Relaxed structures: Fd-3m Ge(100) on I41/a BaWO4(001)

2 cells of Ge(100) on 1 of BaWO4(001), with [010] along [100]; the film is strained by −0.9% and −0.9% in the plane and +0.9% along its normal. The learned potential PET-MAD placed the film on the substrate, for up to three pairs of terminations. DFT then relaxed up to 6 Å on each side of the interface, with the rest of the substrate held and the rest of the film rigid, and the same atoms of each slab alone.

The interface (Ba6Ge32H4O24W6), relaxed in r2SCAN+rVV10:
72
Lattice="5.609 0 0 0 5.609 0 0 0 56" pbc="T T F"
O 4.385 2.014 7.109
O 1.208 3.602 7.108
Ba 2.805 5.607 8.028
W 5.605 2.802 8.113
O 0.81 1.493 9.048
O 4.795 4.106 9.059
O 3.533 1.507 10.184
O 2.076 4.098 10.183
Ba 0.001 0 11.17
W 2.805 2.803 11.172
O 1.509 2.088 12.17
O 4.1 3.521 12.17
O 4.1 0.717 13.31
O 1.509 4.892 13.31
W 2.804 0 14.31
Ba 0 2.804 14.31
O 2.088 1.295 15.31
O 3.521 4.314 15.31
O 4.892 1.295 16.45
O 0.717 4.314 16.45
W 0 0 17.45
Ba 2.804 2.804 17.45
O 1.295 0.717 18.45
O 4.314 4.892 18.45
O 4.314 2.088 19.59
O 1.295 3.521 19.59
Ba 2.804 0.013 20.579
W 5.608 2.805 20.588
O 0.684 1.503 21.592
O 4.917 4.091 21.614
O 3.428 1.501 22.74
O 2.162 4.209 22.728
W 2.698 2.815 23.702
Ba 5.535 5.599 23.807
O 1.265 2.241 24.517
O 4.023 3.279 24.876
Ge 2.094 5.378 26.377
Ge 3.818 3.605 26.839
Ge 2.953 1.533 27.89
Ge 0.295 4.475 27.864
Ge 4.468 0.25 29.326
Ge 1.538 2.941 29.328
Ge 3.007 4.395 30.697
Ge 0.198 1.594 30.811
Ge 1.604 0.192 32.175
Ge 4.409 2.997 32.175
Ge 3.007 1.594 33.602
Ge 0.202 4.399 33.602
Ge 4.409 0.192 35.029
Ge 1.604 2.997 35.029
Ge 0.202 1.594 36.456
Ge 3.007 4.399 36.456
Ge 1.604 0.192 37.883
Ge 4.409 2.997 37.883
Ge 3.007 1.594 39.31
Ge 0.202 4.399 39.31
Ge 4.409 0.192 40.738
Ge 1.604 2.997 40.738
Ge 0.202 1.594 42.165
Ge 3.007 4.399 42.165
Ge 1.605 0.191 43.592
Ge 4.409 2.995 43.592
Ge 3.006 1.595 45.023
Ge 0.201 4.399 45.023
Ge 4.406 0.19 46.441
Ge 1.602 2.995 46.441
Ge 0.216 1.577 47.83
Ge 3.021 4.382 47.83
H 1.069 0.726 48.751
H 4.998 2.405 48.797
H 3.874 3.53 48.751
H 2.194 5.209 48.797

The strained slab of Fd-3m Ge(100) alone (Ge32H4), relaxed in r2SCAN+rVV10:
36
Lattice="5.609 0 0 0 5.609 0 0 0 35.84" pbc="T T F"
Ge 3.947 3.425 6.659
Ge 2.231 5.142 7.476
Ge 3.004 1.714 8.279
Ge 0.049 4.367 8.28
Ge 4.406 0.27 9.755
Ge 1.488 2.961 9.755
Ge 2.935 4.432 11.137
Ge 0.125 1.633 11.248
Ge 1.53 0.226 12.617
Ge 4.335 3.031 12.617
Ge 2.933 1.629 14.044
Ge 0.128 4.433 14.044
Ge 4.335 0.226 15.471
Ge 1.53 3.031 15.471
Ge 0.128 1.629 16.898
Ge 2.933 4.433 16.898
Ge 1.53 0.226 18.325
Ge 4.335 3.031 18.325
Ge 2.933 1.629 19.752
Ge 0.128 4.433 19.752
Ge 4.335 0.226 21.179
Ge 1.53 3.031 21.179
Ge 0.128 1.629 22.606
Ge 2.933 4.433 22.606
Ge 1.531 0.225 24.033
Ge 4.335 3.03 24.033
Ge 2.932 1.629 25.465
Ge 0.127 4.434 25.465
Ge 4.332 0.224 26.883
Ge 1.528 3.029 26.883
Ge 0.142 1.612 28.271
Ge 2.946 4.416 28.271
H 0.995 0.76 29.193
H 4.924 2.439 29.238
H 3.8 3.565 29.193
H 2.12 5.243 29.238
